Relaxed surfaces of LaAlTeO6 (P-31c)

Miller indices refer to the conventional cell with roughly a = 5.0 Å, c = 10.5 Å. A slab's termination, or an adsorbate's site, needn't be the most stable one. Unless it was free, the lattice is the bulk crystal's, which may come from another functional.

A (10-12) slab (8 Al, 8 La, 48 O and 8 Te atoms), relaxed in r2SCAN:
72
Lattice="5.069 0 0 0 13.6749 0 0 0 27.9513" pbc="T T F"
O 3.964 0.076 7.93
O 1.527 7.112 7.865
O 3.158 2.765 8.02
O 0.529 9.731 7.98
O 4.099 6.421 8.517
Al 2.593 1.193 8.587
Te 0.07 8.034 8.587
O 1.582 13.169 8.615
La 4.774 3.927 8.776
La 2.521 10.978 8.932
O 0.9 1.791 9.156
O 3.44 8.697 9.205
Al 2.541 6.981 9.436
Te 5.044 0.12 9.463
O 1.97 5.197 9.84
O 4.482 11.979 9.945
O 3.491 1.036 10.211
O 0.976 7.916 10.222
O 4.225 4.141 11.116
O 1.7 10.987 11.139
O 3.26 6.835 11.198
O 0.695 13.643 11.255
Te 2.616 5.065 11.631
Al 0.083 11.897 11.708
O 1.683 3.426 12.04
O 4.23 10.232 12.072
La 2.513 1.116 12.401
La 5.028 7.917 12.488
O 1.076 5.761 12.567
O 3.607 12.578 12.603
Al 0.087 4.131 12.798
Te 2.623 10.939 12.849
O 4.448 2.422 13.254
O 3.623 5.157 13.288
O 1.92 9.206 13.286
O 1.057 11.945 13.334
O 1.477 1.313 14.617
O 0.614 4.052 14.665
O 3.98 8.101 14.664
O 3.155 10.835 14.697
Te 4.98 2.318 15.103
Al 2.448 9.126 15.153
O 3.997 0.679 15.348
O 1.458 7.497 15.384
La 2.576 5.341 15.463
La 0.022 12.141 15.55
O 3.373 3.026 15.879
O 0.851 9.832 15.911
Al 2.451 1.361 16.243
Te 4.988 8.193 16.32
O 1.839 13.289 16.697
O 0.835 2.271 16.812
O 4.343 6.423 16.753
O 3.378 9.117 16.835
O 1.558 5.342 17.73
O 4.113 12.222 17.741
O 3.121 1.278 18.006
O 0.565 8.061 18.111
Al 5.062 6.276 18.515
Te 2.56 13.137 18.488
O 4.163 4.561 18.746
O 1.634 11.467 18.795
La 0.014 2.279 19.02
La 2.829 9.331 19.175
O 0.953 0.088 19.336
Te 2.465 5.223 19.364
O 3.504 6.836 19.434
Al 5.011 12.065 19.364
O 4.446 10.492 19.932
O 2.006 3.527 19.971
O 3.639 13.182 20.021
O 1.008 6.146 20.086

A (10-10) slab (6 Al, 6 La, 36 O and 6 Te atoms), relaxed in r2SCAN:
54
Lattice="5.069 0 0 0 10.4842 0 0 0 30.2729" pbc="T T F"
O 4.001 1.692 7.916
O 1.068 3.55 7.916
Al 2.534 2.621 8.238
O 1.548 1.433 9.154
Te 0 2.621 9.211
O 3.521 3.809 9.154
O 4.373 1.592 10.689
O 0.696 3.65 10.689
La 2.578 5.278 10.914
O 4.392 6.689 10.854
O 0.677 9.037 10.854
La 2.491 10.448 10.914
Al 0 2.621 12.145
Te 0 7.863 12.165
O 1.559 1.544 12.374
O 3.51 3.698 12.374
O 1.599 6.794 12.431
O 3.47 8.932 12.431
O 4.108 1.542 13.418
O 0.961 3.7 13.418
O 4.124 6.823 13.542
O 0.945 8.903 13.542
Te 2.534 2.621 13.656
Al 2.534 7.863 13.699
La 0 0 15.136
O 1.915 1.54 15.107
O 3.154 3.702 15.107
La 0 5.242 15.136
O 1.915 6.782 15.166
O 3.154 8.944 15.166
Al 2.534 2.621 16.574
Te 2.534 7.863 16.617
O 4.124 1.581 16.731
O 0.945 3.661 16.731
O 4.108 6.784 16.855
O 0.961 8.942 16.855
O 1.599 1.552 17.842
O 3.47 3.69 17.842
O 1.559 6.786 17.899
O 3.51 8.94 17.899
Te 0 2.621 18.108
Al 0 7.863 18.128
La 2.578 0.036 19.359
O 4.392 1.447 19.419
O 0.677 3.795 19.419
La 2.491 5.206 19.359
O 4.373 6.834 19.584
O 0.696 8.892 19.584
O 1.548 6.675 21.119
Te 0 7.863 21.062
O 3.521 9.051 21.119
Al 2.534 7.863 22.035
O 4.001 6.935 22.357
O 1.068 8.792 22.357

A (10-11) slab (6 Al, 6 La, 36 O and 6 Te atoms), relaxed in r2SCAN with the first 21 atoms held:
54
Lattice="5.069 0 0 2.5345 11.3662 0 0 0 28.2852" pbc="T T F"
O 4.109 10.464 11.869
Al 5.069 0.157 12.113
O 4.442 4.572 12.367
O 3.495 1.074 12.697
O 6.657 10.044 12.871
O 5.696 6.549 13.194
Te 5.069 10.958 13.462
O 0.947 0.654 13.699
La 2.534 7.975 13.8
O 1.588 3.93 13.901
Te 5.069 4.992 14.137
O 4.442 9.402 14.406
O 3.481 5.906 14.729
O 4.109 3.51 14.903
O 3.162 0.012 15.233
Al 2.534 4.427 15.487
O 6.029 5.487 15.731
La 5.069 1.444 15.825
O 6.643 8.768 15.918
Al 5.069 9.828 16.162
O 1.907 2.877 16.416
O 3.942 0.756 7.801
Al 2.479 1.528 8.42
O 1.002 2.486 8.432
O 1.498 0.082 8.855
O 3.08 8.084 8.997
Te 5.009 1.18 9.341
O 3.454 2.272 9.725
O 4.164 5.617 9.869
La 4.949 9.522 9.948
Te 2.688 6.711 10.173
O 6.887 11.024 10.347
O 6.103 7.565 10.667
O 1.656 5.219 10.803
O 0.651 1.628 11.083
Al 5.144 6.072 11.43
O 3.647 7.331 11.664
La 2.524 3.101 11.875
O 3.463 10.718 16.615
O 4.138 8.336 16.938
O 3.142 4.899 17.192
Te 2.558 9.263 17.602
O 6.015 10.36 17.703
O 4.047 2.19 17.839
La 5.141 6.331 17.835
Te 2.522 3.373 18.208
O 1.826 7.688 18.373
O 5.965 4.206 18.78
O 1.566 1.865 18.971
O 3.235 9.922 19.211
Al 4.959 2.615 19.403
O 3.574 3.851 19.68
La 5.365 11.355 19.715
O 4.392 1.288 20.412

A (11-24) slab (12 Al, 12 La, 72 O and 12 Te atoms), relaxed in r2SCAN with the first 36 atoms held:
108
Lattice="8.7798 0 0 0 14.5842 0 0 0 25.3375" pbc="T T F"
O 0.008 1.084 11.464
O 8.772 8.376 11.464
O 2.734 1.306 11.694
O 6.038 1.315 11.703
O 2.742 8.607 11.703
O 6.046 8.598 11.694
La 0 3.524 11.758
O 2.742 5.732 11.812
O 6.046 5.741 11.822
Te 1.463 7.17 11.758
Al 7.316 7.17 11.758
La 0 10.816 11.758
O 2.734 13.033 11.822
O 6.038 13.024 11.812
Al 1.463 14.462 11.758
Te 7.316 14.462 11.758
O 8.772 5.964 12.052
O 0.008 13.256 12.052
O 4.398 2.846 13.286
O 4.382 10.138 13.286
O 1.648 3.077 13.525
O 7.124 3.068 13.516
O 1.656 10.36 13.516
O 7.132 10.369 13.525
O 1.648 0.202 13.634
O 7.124 0.211 13.644
Te 2.927 1.639 13.58
Al 5.853 1.639 13.58
La 4.39 5.285 13.58
O 1.656 7.503 13.644
O 7.132 7.494 13.634
Al 2.927 8.932 13.58
Te 5.853 8.932 13.58
La 4.39 12.578 13.58
O 4.398 0.433 13.874
O 4.382 7.725 13.874
O 0.027 4.592 7.613
O 8.752 11.884 7.613
O 2.905 2.424 7.905
O 5.874 9.716 7.905
O 6.199 4.843 8.078
O 2.589 5.271 8.066
O 2.581 12.135 8.078
O 6.191 12.563 8.066
La 8.371 0.094 8.239
O 6.559 1.864 8.184
Te 1.606 3.675 8.236
La 0.409 7.386 8.239
O 2.221 9.156 8.184
Te 7.174 10.967 8.236
Al 7.399 3.442 8.314
Al 1.38 10.735 8.314
O 0.235 2.336 8.472
O 8.545 9.628 8.472
O 4.477 6.625 9.618
O 4.303 13.917 9.618
La 4.686 1.76 9.662
La 4.094 9.052 9.662
O 7.289 6.776 9.829
O 1.49 14.068 9.829
Te 5.94 5.389 9.877
O 1.76 6.859 9.891
Te 2.84 12.681 9.877
O 7.02 14.151 9.891
Al 3.044 5.427 9.955
Al 5.736 12.719 9.955
O 7.187 3.87 10.098
O 1.722 4.014 10.072
O 1.593 11.162 10.098
O 7.058 11.307 10.072
O 4.437 4.19 10.171
O 4.343 11.483 10.171
O 8.733 4.619 15.167
O 5.983 4.939 15.24
O 0.047 11.911 15.167
O 2.797 12.231 15.24
O 2.668 4.795 15.266
O 6.112 12.087 15.266
O 2.63 1.95 15.447
Al 1.346 3.383 15.382
O 6.15 9.242 15.447
Al 7.434 10.675 15.382
O 5.88 2.033 15.508
Te 7.23 3.42 15.46
O 2.9 9.325 15.508
Te 1.55 10.712 15.46
O 8.693 2.184 15.719
La 8.484 7.049 15.676
O 0.087 9.476 15.719
La 0.296 14.341 15.676
O 4.155 6.473 16.866
O 4.625 13.765 16.866
Al 5.77 5.367 17.024
Al 3.009 12.659 17.024
La 3.981 1.423 17.098
Te 2.784 5.134 17.101
La 4.799 8.715 17.098
Te 5.996 12.426 17.101
O 6.611 6.945 17.154
O 2.169 14.238 17.154
O 1.801 3.538 17.272
O 6.97 3.966 17.259
O 6.979 10.83 17.272
O 1.809 11.258 17.259
O 1.484 6.385 17.433
O 7.295 13.677 17.433
O 4.363 4.217 17.725
O 4.417 11.509 17.725
